Relaxed surfaces of Ti3WP6O24 (R3)

Miller indices refer to the conventional cell with roughly a = 8.4 Å, c = 22.0 Å. A slab's termination, or an adsorbate's site, needn't be the most stable one. Unless it was free, the lattice is the bulk crystal's, which may come from another functional.

A (10-14) slab (72 O, 18 P, 9 Ti and 3 W atoms), relaxed in r2SCAN+rVV10+U with the first 48 atoms held:
102
Lattice="8.4542 0 0 0 12.1716 0 0 0 29.8371" pbc="T T F"
O 7.295 2.139 11.743
O 2.683 9.923 11.74
O 5.735 4.134 12.043
O 0.743 8.364 11.979
O 3.067 4.616 12.402
O 5.043 10.935 12.493
P 6.568 3.057 12.709
P 1.819 9.088 12.755
O 3.402 1.201 12.947
O 5.352 7.546 13.028
O 2.723 8.071 13.42
O 7.672 3.835 13.527
O 5.802 2.243 13.723
O 1.214 10.097 13.721
P 3.053 4.678 13.916
O 6.923 10.537 14.049
P 5.42 10.775 14.012
O 1.538 4.885 14.309
O 3.828 5.845 14.503
O 3.477 3.39 14.577
Ti 4.227 7.726 14.605
O 4.606 9.634 14.583
Ti 4.227 1.599 14.66
O 5.054 12.055 14.728
O 7.699 5.971 15.118
W 0 4.252 15.184
O 8.107 8.393 15.215
Ti 0 10.329 15.196
O 0.317 0.052 15.305
O 0.728 2.49 15.268
O 2.657 0.916 15.497
O 5.786 7.456 15.703
P 1.215 1.131 15.894
P 7.287 7.299 15.868
O 6.91 3.624 16.113
O 3.067 8.011 16.116
O 4.97 2.064 16.352
O 1.508 10.006 16.416
O 7.294 10.488 16.775
O 0.816 4.635 16.866
P 6.046 2.788 17.128
P 2.341 8.929 17.082
O 7.629 7.073 17.32
O 1.125 1.246 17.401
O 6.951 1.772 17.792
O 3.445 9.707 17.9
O 5.441 3.797 18.094
O 1.575 8.115 18.096
O 2.321 9.184 7.059
O 1.106 4.962 7.779
O 7.208 11.035 7.812
P 2.85 8.611 8.284
O 3.899 7.605 8.506
P 1.118 4.839 9.225
O 3.454 9.965 9.213
O 1.629 8.282 9.313
P 7.306 10.971 9.257
O 0.38 3.444 9.695
O 2.601 4.627 9.821
O 8.032 0.123 9.866
O 7.887 9.716 9.935
O 5.853 11.091 9.97
O 0.492 5.959 10.082
Ti 0.183 7.924 10.253
Ti 0.093 1.801 10.404
O 3.529 0.113 10.676
W 4.263 10.481 10.714
O 4.004 2.529 10.856
Ti 4.054 4.511 10.872
O 4.927 8.732 10.914
O 4.644 6.264 10.956
O 6.914 7.281 11.036
O 1.675 1.618 11.272
P 3.202 1.387 11.455
P 5.502 7.427 11.508
P 7.211 10.559 18.295
P 1.043 4.494 18.409
O 2.578 4.222 18.47
O 5.755 10.743 18.783
Ti 0.151 1.345 18.905
O 7.732 9.303 18.927
O 7.991 11.783 18.853
O 0.269 3.311 18.959
Ti 8.414 7.553 19.141
O 0.733 5.74 19.156
Ti 4.136 4.089 19.374
W 4.059 10.096 19.563
O 3.773 12.011 19.765
O 6.769 6.883 19.887
O 4.828 8.423 19.898
O 1.655 1.178 19.976
O 4.557 5.783 19.952
O 3.86 2.388 20.051
O 2.626 9.755 20.499
P 3.104 1.058 20.579
P 5.414 7.023 20.573
O 0.752 8.065 20.695
O 0.306 10.466 21.348
P 1.166 9.304 21.599
O 3.198 0.897 22.016
O 5.296 7.091 22.015
O 1.875 8.898 22.801

A (2-1-16) slab (96 O, 24 P, 12 Ti and 4 W atoms), relaxed in r2SCAN+rVV10+U with the first 77 atoms held:
136
Lattice="12.1716 0 0 -5.8722 13.4141 0 0 0 29.6165" pbc="T T F"
O 4.051 11.198 11.626
O -0.987 3.451 11.672
O -2.037 5.898 11.689
O 1.673 8.254 11.974
O -1.256 10.619 12.128
O 7.215 2.005 12.431
O 4.665 6.436 12.427
O 8.542 7.602 12.484
O 7.501 10.125 12.533
O 2.491 12.954 12.485
O 8.789 3.903 12.843
O 2.139 1.415 12.882
P 4.903 7.87 12.882
P 3.215 11.683 12.868
O 6.352 4.28 13.012
W -1.62 4.619 13.001
Ti 4.457 4.615 13.012
O 2.521 4.937 13.144
O 0.099 5.355 13.185
O 2.199 10.612 13.201
P 7.431 3.239 13.276
P -1.194 10.138 13.563
O 4.134 2.792 13.674
O 6.183 7.982 13.679
O 3.762 8.453 13.688
Ti 1.854 8.804 13.831
Ti 7.899 8.786 13.884
O -0.027 9.215 13.865
P 3.057 1.787 14.032
P 1.426 5.499 14.028
O -2.482 9.522 14.049
O 4.225 11.94 13.978
O -1.237 3.299 14.325
O 3.835 0.477 14.446
O -2.248 5.776 14.382
O 1.584 6.972 14.361
O -0.987 11.443 14.428
O 7.546 2.833 14.73
O 4.616 5.197 14.884
O 10.537 1.015 15.183
O 2.243 2.181 15.24
O 8.364 7.532 15.241
O 7.215 9.997 15.187
O 1.201 4.703 15.289
P 10.775 2.448 15.638
P 9.088 6.261 15.624
O 2.139 9.408 15.638
O -3.382 11.896 15.599
O 6.352 12.272 15.768
W -1.62 12.611 15.757
Ti 4.457 12.607 15.768
O 2.521 12.929 15.9
O 0.099 13.347 15.941
O 8.071 5.19 15.957
P -4.741 11.231 16.033
P 4.678 4.716 16.319
O -0.117 2.56 16.435
O 9.634 3.031 16.444
O 4.134 10.784 16.43
Ti 1.599 3.364 16.64
Ti 7.726 3.382 16.587
O 5.845 3.793 16.622
O -2.075 6.519 16.734
P 7.299 0.078 16.784
O 3.39 4.1 16.805
P 3.057 9.78 16.788
O 3.624 0.354 17.139
O 7.456 1.55 17.117
O -1.237 11.291 17.081
O 4.885 6.021 17.184
O 3.835 8.469 17.202
O -4.626 10.825 17.486
O 4.616 13.19 17.64
O 0.916 4.575 17.943
O -1.634 9.007 17.939
O 2.064 2.11 17.997
O 2.243 10.173 17.996
O 3.385 12.969 7.233
O 4.867 0.582 8.476
P 3.885 12.928 8.592
O 4.173 11.123 8.93
O -1.234 2.851 9.234
O 5.164 13.373 9.171
O 1.404 7.14 9.686
O 2.702 13.101 9.676
O -1.12 11.798 9.802
P -1.019 13.369 9.788
O 8.368 6.797 10.083
O 2.892 9.173 10.077
O 0.437 9.485 10.165
W 4.477 10.052 10.289
O -3.34 10.353 10.342
O 6.362 10.436 10.282
Ti -1.353 10.029 10.39
P 1.49 8.367 10.457
O 3.477 0.42 10.592
P 10.99 2.277 10.566
O 6.076 0.316 10.714
O -1.83 8.243 10.842
O 0.175 1.467 10.906
Ti 7.954 0.691 11.068
O 9.705 1.574 11.115
Ti 1.768 0.608 11.218
P -2.919 7.166 11.183
P -4.541 10.739 11.154
O -4.601 12.282 11.398
O 5.03 8.651 11.544
O 1.216 12.751 18.087
Ti -1.789 7.295 18.425
P -1.397 10.505 18.43
P 2.867 0.885 18.492
O 2.523 6.412 18.454
W 4.207 7.309 18.573
O -0.086 6.66 18.69
O 6.11 7.56 18.83
O -4.022 13.148 18.813
P 1.161 5.68 18.986
O 8.662 7.403 19.106
O -0.103 10.7 19.152
O -2.575 10.963 19.233
Ti -4.553 11.368 19.226
P 4.706 12.942 19.172
Ti 1.762 11.346 19.326
O 5.861 11.873 19.404
O 3.889 1.114 19.509
O 3.4 12.083 19.53
P 7.32 7.971 19.839
O 7.398 9.517 19.761
O 10.693 0.731 19.984
O 3.788 8.134 19.994
O 1.293 5.344 20.393
O -0.107 8.557 20.808
O 1.7 10.363 20.929
O 7.139 7.361 21.146
P 0.935 9.194 21.618
O 1.357 8.925 22.979

A (11-26) slab (96 O, 24 P, 12 Ti and 4 W atoms), relaxed in r2SCAN+rVV10+U with the first 62 atoms held:
136
Lattice="12.1716 0 0 -5.8722 13.4141 0 0 0 27.1007" pbc="T T F"
O 10.964 0.971 11.405
O 7.643 9.88 11.426
O 6.61 12.396 11.372
P 9.515 4.56 11.535
O 5.043 5.854 11.463
P 7.858 8.387 11.521
O 4.262 1.849 11.654
Ti -3.845 11.637 11.706
O 4.19 12.02 11.655
Ti 2.281 11.655 11.758
P 5.331 12.976 11.93
O -2.055 10.955 12.029
O 0.4 11.311 11.985
O 2.67 0.018 12.079
O -1.821 5.707 12.214
P 1.854 6.144 12.323
O -2.955 8.131 12.272
O 6.779 7.73 12.371
O 8.791 3.796 12.62
W -1.193 7.47 12.589
Ti 4.884 7.466 12.577
O 2.949 7.132 12.672
P 3.484 1.072 12.787
P -0.767 10.77 12.792
O 0.526 6.777 12.898
O -0.56 9.209 12.915
O 2.101 13.233 12.882
O 2.011 4.779 12.968
O 2.627 10.62 13.369
O 2.566 2.074 13.464
O 5.49 13.115 13.489
O 4.652 9.095 13.576
O -4.244 11.415 13.595
O 4.561 0.502 13.688
O 6.61 4.404 14.128
O 7.643 1.888 14.182
O 5.092 6.393 14.161
O -0.829 11.276 14.219
P 7.858 0.395 14.277
P 3.643 9.982 14.292
O 4.19 4.028 14.411
O -1.61 7.271 14.41
Ti 8.326 3.645 14.462
Ti 2.281 3.663 14.514
O 0.4 3.318 14.741
P 5.331 4.984 14.686
O 10.116 2.963 14.785
O 8.97 5.44 14.835
O 9.217 0.139 15.028
O 4.478 11.129 14.97
P -4.018 11.566 15.079
O 0.907 13.152 15.127
Ti -0.988 12.888 15.333
W 5.107 12.892 15.345
O 2.919 9.217 15.376
O -2.924 12.553 15.428
P -0.767 2.778 15.548
P -2.388 6.494 15.543
O 2.101 5.24 15.638
O 11.612 1.217 15.671
O -3.861 10.201 15.724
O 6.826 12.199 15.654
O -4.737 13.149 7.021
O 7.352 0.553 8.038
O 1.767 1.949 8.086
P 1.211 0.352 8.334
O 1.673 4.503 8.399
O 4.555 1.339 8.598
O 0.204 6.845 8.617
O -1.35 8.932 8.671
O -0.309 0.784 8.833
O -2.246 6.554 8.812
O 4.334 9.757 8.875
P 1.738 3.133 9.096
Ti 1.977 6.334 9.103
P -1.044 7.581 9.111
O 3.861 5.816 9.198
O 6.307 6.212 9.19
Ti 8.171 6.325 9.297
P 7.793 0.727 9.415
O 2.537 8.029 9.429
O -3.915 13.195 9.504
O 9.122 1.563 9.554
Ti 10.96 1.931 9.841
O 5.532 4.041 9.769
O 3.059 3.114 9.894
W 4.894 2.259 9.954
O 0.503 2.954 9.983
P 5.126 5.541 9.958
P 3.557 9.156 9.953
O 8.053 7.94 10.077
O 6.656 1.658 10.216
O 2.025 12.891 10.31
O 10.344 3.772 10.593
O 8.367 5.292 10.739
O -0.892 7.56 10.735
O 1.577 5.903 10.845
O 2.604 10.085 10.761
O 4.471 8.4 10.997
O 2.71 2.718 16.15
O 8.131 3.54 16.325
O 5.517 5.129 16.266
O -3.26 7.445 16.348
O 4.555 1.024 16.363
O -1.257 5.962 16.438
O -0.706 11.667 16.794
O -0.791 3.246 17.009
P 3.425 1.757 17.133
P 2.081 5.746 17.075
O 4.663 12.601 17.12
O 2.072 7.261 17.158
Ti -3.535 9.114 17.153
Ti 2.533 9.14 17.174
O 0.673 9.595 17.231
O -1.885 9.619 17.612
O 4.387 8.66 17.701
P 8.302 3.403 17.844
Ti -1.001 4.819 17.841
O 3.302 5.176 17.779
P -0.479 10.522 17.798
O 3.012 10.861 17.752
O 0.827 5.26 17.896
O 6.959 9.024 17.876
O 2.541 0.968 17.98
W 5.093 4.444 18.047
O 4.361 2.762 18.089
O 6.929 3.966 18.343
O 9.41 4.546 18.264
O 8.713 2.11 18.369
P 4.135 11.742 18.374
O 5.395 10.774 18.549
P 5.53 9.17 18.624
O -0.333 10.843 19.21
O 5.105 5.256 19.521
O 3.823 12.553 19.526
O 5.593 8.617 19.965

A (11-23) slab (120 O, 30 P, 15 Ti and 5 W atoms), relaxed in r2SCAN+rVV10+U with the first 66 atoms held:
170
Lattice="8.7564 0 0 4.0812 14.0628 0 0 0 33.4196" pbc="T T F"
P 9.166 2.059 13.138
O 4.058 0.217 13.22
O 7.409 11.718 13.197
P 12.074 12.12 13.158
W 6.505 13.36 13.331
O 4.843 12.423 13.397
O 1.465 0.941 13.473
O 6.675 4.261 13.558
O 6.143 6.748 13.738
P 10.318 7.157 13.68
O 8.819 7.157 13.889
O 5.555 1.866 14.261
O 8.251 2.149 14.352
O 11.421 11.882 14.5
Ti 7.252 8.06 14.607
O 2.988 4.17 14.678
O 2.253 7.023 15.087
Ti 6.789 3.112 15.15
O 6.654 13.3 15.203
O 5.757 8.951 15.431
O 8.453 9.292 15.516
O 5.219 4.057 15.865
O 7.945 4.427 15.949
P 3.71 4.01 15.993
O 7.367 6.895 16.161
O 3.785 10.21 16.257
O 4.509 12.841 16.323
Ti 11.574 11.888 16.4
O 10.704 13.581 16.499
P 4.837 9.189 16.615
O 9.906 10.982 16.572
P 5.97 13.082 16.609
O 6.772 2.006 16.725
O 3.181 2.796 16.735
P 7.993 5.681 16.812
P 9.166 9.683 16.793
O 3.328 5.279 16.852
O 4.058 7.841 16.874
W 2.424 6.92 16.985
O 9.518 5.983 17.051
O 10.221 8.565 17.128
O 6.675 11.884 17.212
P 6.236 0.718 17.334
O 2.061 0.308 17.392
O 4.737 0.718 17.543
O 5.555 9.49 17.915
O 8.251 9.772 18.006
O 7.34 5.443 18.154
Ti 3.171 1.621 18.261
O 11.744 11.794 18.333
O 6.928 0.584 18.741
Ti 6.789 10.736 18.804
O 2.573 6.861 18.857
O 1.676 2.512 19.086
O 4.372 2.853 19.17
O 5.219 11.68 19.519
P 3.71 11.633 19.648
O 7.945 12.051 19.603
O 3.286 0.456 19.816
O 8.46 3.771 19.912
O 9.184 6.402 19.977
Ti 7.492 5.449 20.054
O 5.825 4.543 20.226
O 6.623 7.142 20.154
P 9.512 2.75 20.269
P 10.645 6.643 20.263
O 8.947 2.555 7.765
O 3.744 8.326 7.926
O 10.849 12.122 7.895
O 9.857 7.163 8.274
O 2.807 3.991 8.353
Ti 1.907 2.288 8.713
O 8.315 9.203 8.671
O 8.529 11.82 8.952
O 1.975 0.45 9.071
P 8.211 2.896 9.079
O 7.593 4.337 9.052
P 10.085 11.997 9.13
P 9.077 7.973 9.194
P 4.44 8.496 9.186
O 5.707 9.359 9.187
Ti 7.162 10.603 9.264
O 5.867 12.055 9.333
O 7.209 1.876 9.535
O 5.082 4.368 9.529
O 5.143 6.958 9.574
O 7.754 6.963 9.581
P 3.616 3.884 9.673
W 6.459 5.747 9.788
O 3.508 2.358 9.87
O 9.488 2.941 10.002
P 5.554 13.378 9.994
O 10.528 10.799 10.052
O 10.169 13.276 10.064
O 4.076 13.561 10.232
O 3.654 8.746 10.489
O 9.613 8.302 10.596
O 2.94 4.605 10.823
Ti 7.17 0.392 10.947
O 7.34 10.5 11.062
Ti 10.915 9.573 11.373
O 6.306 13.457 11.385
O 6.658 5.6 11.568
O 5.727 1.363 11.779
O 8.408 1.61 11.925
O 3.311 10.865 12.301
P 7.921 10.421 12.471
O 9.408 10.427 12.496
O 11.411 13.321 12.517
O 3.77 2.616 12.639
Ti 2.793 4.287 12.74
O 4.492 5.256 12.737
O 1.15 3.349 12.862
O 1.878 5.891 12.899
P 4.822 1.579 12.963
P 5.934 5.448 13.025
O 10.922 8.359 13.001
O 7.227 9.243 13.131
O 6.82 9.646 20.348
P 5.09 3.238 20.448
P 8.016 13.313 20.43
O 3.188 10.462 20.463
O 12.118 12.938 20.474
W 7.106 0.471 20.637
O 8.731 1.412 20.585
O 9.518 13.576 20.657
O 6.144 2.109 20.777
O 2.615 5.451 20.854
P 6.256 8.373 20.936
O 10.851 7.929 21.044
O 4.847 8.447 21.398
O 1.524 3.115 21.508
O 4.194 3.326 21.664
O 7.349 13.136 21.809
O 7.682 5.299 22.065
Ti 3.056 9.285 22.099
O 7.242 8.206 22.233
O 7.068 0.217 22.502
Ti 2.766 4.345 22.463
O 10.177 9.953 22.82
O 4.071 10.622 23.05
O 9.953 5.276 23.18
O 3.873 5.604 23.306
O 0.539 1.741 23.415
P 8.452 5.267 23.369
O 3.318 8.044 23.501
Ti 7.432 12.979 23.626
O 8.365 11.396 23.727
O 6.311 2.18 23.777
P 6.346 0.645 23.853
O 2.686 3.031 23.921
O 5.813 12.146 23.89
W 7.068 8.17 24.018
O 9.148 13.944 23.958
O 6.081 9.699 24.141
P 9.505 10.4 24.149
O 8.087 6.564 24.177
O 8.023 4.121 24.303
P 3.909 6.834 24.263
O 5.534 7.16 24.259
P 4.957 10.897 24.274
O 2.583 0.558 24.375
P 1.826 1.862 24.352
O 8.6 9.087 24.546
Ti 8.109 2.281 24.701
O 7.377 0.471 24.986
O 10.336 10.851 25.248
O 3.444 6.617 25.623
O 4.451 10.88 25.633
O 1.03 2.163 25.659
